Relaxed structures: I-42d AgAlS2(101) on Ima2 Ba2In2O5(100)

2 cells of AgAlS2(101) on 2 of Ba2In2O5(100), with [010] along [001]; the film is strained by +4.4% and +3.9% in the plane and −4.4% along its normal. The learned potential PET-MAD placed the film on the substrate, for up to three pairs of terminations. DFT then relaxed up to 6 Å on each side of the interface, with the rest of the substrate held and the rest of the film rigid, and the same atoms of each slab alone.

The interface (16 Ag, 16 Al, 24 Ba, 24 In, 60 O and 32 S atoms), relaxed in r2SCAN+rVV10:
172
Lattice="5.9602 0 0 0 12.2181 0 0 0 60.48" pbc="T T F"
O 3.003 3.656 7.902
O 3.003 9.765 7.902
In 2.968 5.389 8.604
In 2.968 11.498 8.604
O 2.931 0.383 10.191
O 2.931 6.492 10.191
O 5.783 2.768 10.672
O 5.783 8.877 10.672
Ba 3.046 2.927 10.882
Ba 3.046 9.036 10.882
Ba 5.94 0.22 11.001
Ba 5.94 6.329 11.001
O 1.511 4.612 12.641
O 1.511 10.722 12.641
In 5.941 3.1 12.721
O 4.454 4.67 12.685
In 5.941 9.209 12.721
O 4.454 10.779 12.685
In 2.954 0.003 12.95
O 1.485 1.521 12.915
In 2.954 6.112 12.95
O 1.485 7.63 12.915
O 4.424 1.51 12.968
O 4.424 7.619 12.968
Ba 2.98 3.143 14.639
Ba 0 6.021 14.639
Ba 2.98 9.252 14.639
Ba 0 12.13 14.639
O 5.802 3.382 15.103
O 2.821 5.782 15.103
O 5.802 9.491 15.103
O 2.821 11.891 15.103
In 3.132 0.379 16.994
O 5.184 0.802 16.994
O 2.204 2.253 16.994
In 0.152 2.676 16.994
In 3.132 6.488 16.994
O 5.184 6.911 16.994
O 2.204 8.362 16.994
In 0.152 8.785 16.994
O 5.802 3.382 18.884
O 2.821 5.782 18.884
O 5.802 9.491 18.884
O 2.821 11.891 18.884
Ba 2.98 3.143 19.349
Ba 0 6.021 19.349
Ba 2.98 9.252 19.349
Ba 0 12.13 19.349
O 4.464 1.501 21.032
O 1.484 1.553 21.032
O 4.464 7.61 21.032
O 1.484 7.662 21.032
In 2.951 0 21.167
In 5.931 3.055 21.167
In 2.951 6.109 21.167
In 5.931 9.164 21.167
O 1.484 4.556 21.301
O 4.464 4.608 21.301
O 1.484 10.665 21.301
O 4.464 10.717 21.301
Ba 0 0.088 22.985
Ba 2.98 2.966 22.985
Ba 0 6.197 22.985
Ba 2.98 9.075 22.985
O 2.821 0.327 23.449
O 5.802 2.727 23.449
O 2.821 6.436 23.449
O 5.802 8.836 23.449
In 0.152 3.433 25.339
O 2.204 3.856 25.339
O 5.184 5.307 25.339
In 3.132 5.73 25.339
In 0.152 9.543 25.339
O 2.204 9.965 25.339
O 5.184 11.416 25.339
In 3.132 11.839 25.339
O 2.821 0.327 27.23
O 5.802 2.727 27.23
O 2.821 6.436 27.23
O 5.802 8.836 27.23
Ba 0 0.088 27.694
Ba 2.98 2.966 27.694
Ba 0 6.197 27.694
Ba 2.98 9.075 27.694
O 4.449 10.775 29.348
In 5.928 3.044 29.364
O 4.45 4.533 29.422
O 1.462 10.756 29.387
O 1.472 4.51 29.47
In 2.945 6.105 29.475
O 4.448 7.605 29.474
In 5.935 9.185 29.464
In 2.953 0.02 29.594
O 1.473 7.627 29.555
O 1.478 1.592 29.748
O 4.475 1.559 29.803
Ba 2.901 3.191 31.37
Ba 2.974 9.157 31.369
Ba 5.808 6.532 31.514
Ba 5.896 11.848 31.502
O 3.173 6.011 31.612
O 5.88 9.235 31.561
O 3.067 11.867 31.891
O 1.047 4.643 33.261
O 1.565 1.846 33.506
In 2.615 6.084 33.557
In 2.668 0.144 33.835
O 3.236 8.07 33.751
Al 1.446 3.345 34.349
S 1.144 10.45 34.653
S 3.767 4.23 34.757
Al 2.619 8.72 35.21
S 4.474 0.727 35.385
S 1.388 6.904 35.883
Al 5.533 11.147 36.206
Al 2.572 5.023 36.511
S 1.082 3.34 36.62
S 4.101 9.47 36.75
Ag 2.689 1.36 37.172
Ag 5.448 7.485 37.486
S 0.823 11.81 37.986
S 3.944 5.566 38.17
Ag 5.546 3.647 38.774
Ag 2.478 10.017 38.771
S 4.058 1.675 39.384
S 1.161 7.869 39.433
Al 5.589 0.055 39.87
Al 2.609 6.164 39.87
S 1.465 4.265 40.433
S 4.445 10.374 40.433
Al 2.608 2.37 41.006
Al 5.588 8.479 41.006
S 1.15 0.66 41.447
S 4.13 6.769 41.447
Ag 5.52 4.701 42.145
Ag 2.54 10.81 42.145
S 3.867 2.825 42.823
S 0.887 8.934 42.823
Ag 5.519 0.938 43.488
Ag 2.539 7.047 43.488
S 1.144 4.987 44.196
S 4.124 11.096 44.196
Al 2.609 3.284 44.641
Al 5.589 9.393 44.641
S 1.465 1.385 45.203
S 4.445 7.494 45.203
Al 5.588 5.599 45.776
Al 2.608 11.708 45.776
S 4.13 3.889 46.218
S 1.15 9.998 46.218
Ag 5.52 1.821 46.916
Ag 2.54 7.931 46.916
S 0.887 6.055 47.593
S 3.867 12.164 47.593
Ag 2.602 4.244 48.282
Ag 5.582 10.353 48.282
S 1.151 2.22 48.941
S 4.131 8.329 48.941
Al 2.63 0.538 49.395
Al 5.611 6.647 49.395
S 4.466 4.766 50.013
S 1.486 10.875 50.013
Al 5.705 2.913 50.639
Al 2.724 9.022 50.639
S 4.271 1.096 50.913
S 1.291 7.205 50.913
Ag 2.289 4.839 51.297
Ag 5.269 10.948 51.297
Ag 2.497 2.085 52.121
Ag 5.477 8.194 52.121
S 0.644 3.445 52.585
S 3.624 9.554 52.585

The strained slab of I-42d AgAlS2(101) alone (16 Ag, 16 Al and 32 S atoms), relaxed in r2SCAN+rVV10:
64
Lattice="5.9602 0 0 0 12.2181 0 0 0 32" pbc="T T F"
S 4.132 4.423 7.065
S 1.151 10.532 7.064
S 4.436 0.805 7.863
S 1.456 6.914 7.864
Al 5.232 2.857 8.086
Al 2.252 8.966 8.086
Al 2.644 5.115 8.557
Al 5.625 11.223 8.557
S 1.227 3.308 9.053
S 4.207 9.416 9.053
Ag 2.644 1.211 9.65
Ag 5.624 7.32 9.65
S 3.855 5.617 10.424
S 0.874 11.726 10.424
Ag 5.547 3.754 11.014
Ag 2.567 9.863 11.014
S 4.117 1.737 11.761
S 1.137 7.846 11.761
Al 5.588 0.056 12.222
Al 2.608 6.165 12.222
S 1.464 4.267 12.784
S 4.444 10.376 12.784
Al 2.607 2.372 13.357
Al 5.587 8.481 13.357
S 1.149 0.662 13.798
S 4.129 6.771 13.798
Ag 5.519 4.703 14.496
Ag 2.538 10.812 14.496
S 3.866 2.827 15.174
S 0.886 8.936 15.174
Ag 5.518 0.94 15.839
Ag 2.538 7.049 15.839
S 1.143 4.989 16.547
S 4.123 11.098 16.547
Al 2.608 3.286 16.992
Al 5.588 9.395 16.992
S 1.464 1.387 17.555
S 4.444 7.496 17.555
Al 5.587 5.601 18.127
Al 2.607 11.71 18.127
S 4.129 3.891 18.569
S 1.149 10 18.569
Ag 5.519 1.823 19.267
Ag 2.538 7.932 19.267
S 0.886 6.056 19.944
S 3.866 12.165 19.944
Ag 2.601 4.246 20.633
Ag 5.581 10.355 20.633
S 1.15 2.222 21.292
S 4.13 8.331 21.292
Al 2.629 0.54 21.746
Al 5.609 6.649 21.746
S 4.465 4.768 22.364
S 1.484 10.877 22.364
Al 5.704 2.915 22.99
Al 2.723 9.024 22.99
S 4.27 1.098 23.264
S 1.29 7.207 23.264
Ag 2.288 4.841 23.648
Ag 5.268 10.95 23.648
Ag 2.495 2.087 24.473
Ag 5.476 8.196 24.473
S 0.643 3.447 24.936
S 3.623 9.556 24.936

The interface (16 Ag, 16 Al, 24 Ba, 24 In, 60 O and 32 S atoms), relaxed in r2SCAN+rVV10:
172
Lattice="5.9602 0 0 0 12.2181 0 0 0 57.6" pbc="T T F"
O 3.003 3.656 6.551
O 3.003 9.765 6.551
In 2.968 5.389 7.252
In 2.968 11.498 7.252
O 2.931 0.383 8.839
O 2.931 6.492 8.839
O 5.783 2.768 9.321
O 5.783 8.877 9.321
Ba 3.046 2.927 9.53
Ba 3.046 9.036 9.53
Ba 5.94 0.22 9.65
Ba 5.94 6.329 9.65
O 1.511 4.612 11.29
O 4.454 4.67 11.334
O 1.511 10.722 11.29
O 4.454 10.779 11.334
In 5.941 3.1 11.369
In 5.941 9.209 11.369
In 2.954 0.003 11.598
O 1.485 1.521 11.563
O 4.424 1.51 11.616
In 2.954 6.112 11.598
O 1.485 7.63 11.563
O 4.424 7.619 11.616
Ba 2.98 3.143 13.287
Ba 0 6.021 13.287
Ba 2.98 9.252 13.287
Ba 0 12.13 13.287
O 5.802 3.382 13.752
O 2.821 5.782 13.752
O 5.802 9.491 13.752
O 2.821 11.891 13.752
In 3.132 0.379 15.642
O 5.184 0.802 15.642
O 2.204 2.253 15.642
In 0.152 2.676 15.642
In 3.132 6.488 15.642
O 5.184 6.911 15.642
O 2.204 8.362 15.642
In 0.152 8.785 15.642
O 5.802 3.382 17.533
O 2.821 5.782 17.533
O 5.802 9.491 17.533
O 2.821 11.891 17.533
Ba 2.98 3.143 17.997
Ba 0 6.021 17.997
Ba 2.98 9.252 17.997
Ba 0 12.13 17.997
O 4.464 1.501 19.681
O 1.484 1.553 19.681
O 4.464 7.61 19.681
O 1.484 7.662 19.681
In 2.951 0 19.815
In 5.931 3.055 19.815
In 2.951 6.109 19.815
In 5.931 9.164 19.815
O 1.484 4.556 19.949
O 4.464 4.608 19.949
O 1.484 10.665 19.949
O 4.464 10.717 19.949
Ba 0 0.088 21.633
Ba 2.98 2.966 21.633
Ba 0 6.197 21.633
Ba 2.98 9.075 21.633
O 2.821 0.327 22.097
O 5.802 2.727 22.097
O 2.821 6.436 22.097
O 5.802 8.836 22.097
In 0.152 3.433 23.988
O 2.204 3.856 23.988
O 5.184 5.307 23.988
In 3.132 5.73 23.988
In 0.152 9.543 23.988
O 2.204 9.965 23.988
O 5.184 11.416 23.988
In 3.132 11.839 23.988
O 2.821 0.327 25.878
O 5.802 2.727 25.878
O 2.821 6.436 25.878
O 5.802 8.836 25.878
Ba 0 0.088 26.343
Ba 2.98 2.966 26.343
Ba 0 6.197 26.343
Ba 2.98 9.075 26.343
O 1.497 4.59 27.959
O 4.426 10.721 27.997
O 4.471 4.565 28.068
In 2.953 6.098 28.12
O 1.452 10.643 28.066
In 2.941 12.202 28.119
O 1.52 1.541 28.244
In 0.031 3.059 28.162
In 5.875 9.171 28.208
O 4.488 1.501 28.334
O 4.424 7.608 28.287
O 1.444 7.643 28.355
Ba 3.076 3.086 29.979
Ba 5.926 6.076 30.037
Ba 2.829 9.181 30.047
Ba 5.923 12.18 30.03
O 0.316 3.361 30.331
O 3.089 5.774 30.35
O 5.614 9.479 30.412
O 2.724 11.943 30.357
O 4.737 1.261 32.243
O 1.376 7.569 32.156
In 3.106 0.188 32.261
In 2.731 6.112 32.288
Ag 0.543 3.078 32.352
Ag 5.462 9.244 32.492
S 4.621 4.926 33.166
S 1.344 11.275 33.504
Ag 2.061 8.253 34.149
Ag 5.83 1.028 34.283
S 4.212 9.415 34.715
S 1.109 3.263 34.775
Al 5.478 4.883 35.207
Al 2.602 10.989 35.322
S 3.735 0.687 35.779
S 0.719 6.763 35.787
Al 2.592 2.572 36.359
Al 5.577 8.641 36.384
S 4.048 4.263 36.85
S 1.102 10.319 36.888
Ag 5.645 0.201 37.435
Ag 2.624 6.306 37.477
S 1.353 2.016 38.185
S 4.333 8.125 38.185
Ag 5.661 3.903 38.85
Ag 2.681 10.012 38.85
S 1.096 5.963 39.558
S 4.076 12.072 39.558
Al 2.611 1.557 40.003
Al 5.591 7.666 40.003
S 3.755 3.456 40.566
S 0.775 9.565 40.566
Al 2.612 5.351 41.139
Al 5.592 11.46 41.139
S 1.09 0.952 41.58
S 4.07 7.061 41.58
Ag 5.66 3.02 42.278
Ag 2.68 9.129 42.278
S 1.353 4.896 42.956
S 4.333 11.005 42.956
Ag 2.681 0.674 43.621
Ag 5.661 6.783 43.621
S 4.076 2.734 44.329
S 1.096 8.843 44.329
Al 2.611 4.437 44.774
Al 5.591 10.546 44.774
S 0.775 0.227 45.336
S 3.755 6.336 45.336
Al 5.592 2.122 45.909
Al 2.612 8.231 45.909
S 1.09 3.832 46.351
S 4.07 9.941 46.351
Ag 5.627 5.853 47.11
Ag 2.647 11.962 47.11
S 4.346 1.592 47.711
S 1.366 7.701 47.711
Ag 2.572 3.316 48.451
Ag 5.552 9.425 48.451
S 3.994 5.397 49.081
S 1.013 11.507 49.081
Al 5.554 1.092 49.579
Al 2.573 7.201 49.579
Al 5.951 4.944 50.044
Al 2.971 11.053 50.044
S 0.789 2.893 50.255
S 3.77 9.002 50.255
S 4.063 0.406 51.069
S 1.083 6.514 51.069

The strained slab of I-42d AgAlS2(101) alone (16 Ag, 16 Al and 32 S atoms), relaxed in r2SCAN+rVV10:
64
Lattice="5.9602 0 0 0 12.2181 0 0 0 32" pbc="T T F"
S 4.556 5.532 7.069
S 1.576 11.641 7.069
Ag 2.675 4.188 7.481
Ag 5.655 10.297 7.481
Ag 5.875 0.818 8.346
Ag 2.895 6.927 8.346
S 0.942 3.171 8.731
S 3.922 9.28 8.731
Al 5.461 4.979 9.005
Al 2.481 11.088 9.005
S 3.711 0.733 9.62
S 0.731 6.842 9.62
Al 2.57 2.609 10.254
Al 5.55 8.718 10.254
S 4.057 4.29 10.7
S 1.077 10.399 10.7
Ag 5.578 0.212 11.341
Ag 2.598 6.321 11.341
S 1.342 2.017 12.057
S 4.322 8.126 12.057
Ag 5.651 3.904 12.722
Ag 2.671 10.013 12.722
S 1.085 5.964 13.431
S 4.066 12.073 13.431
Al 2.6 1.558 13.876
Al 5.581 7.667 13.876
S 3.744 3.457 14.438
S 0.764 9.566 14.438
Al 2.601 5.352 15.011
Al 5.581 11.461 15.011
S 1.079 0.953 15.453
S 4.059 7.062 15.453
Ag 5.65 3.021 16.151
Ag 2.67 9.13 16.151
S 1.342 4.896 16.828
S 4.322 11.005 16.828
Ag 2.671 0.675 17.493
Ag 5.651 6.784 17.493
S 4.066 2.735 18.201
S 1.085 8.844 18.201
Al 2.6 4.438 18.646
Al 5.581 10.547 18.646
S 0.764 0.227 19.209
S 3.744 6.337 19.209
Al 5.581 2.123 19.782
Al 2.601 8.232 19.782
S 1.079 3.833 20.223
S 4.059 9.942 20.223
Ag 5.616 5.854 20.983
Ag 2.636 11.963 20.983
S 4.336 1.593 21.583
S 1.356 7.702 21.583
Ag 2.561 3.317 22.323
Ag 5.541 9.426 22.323
S 3.983 5.398 22.953
S 1.003 11.507 22.953
Al 5.543 1.093 23.451
Al 2.563 7.202 23.451
Al 5.941 4.945 23.916
Al 2.96 11.054 23.916
S 0.779 2.893 24.127
S 3.759 9.002 24.127
S 4.052 0.406 24.941
S 1.072 6.515 24.941
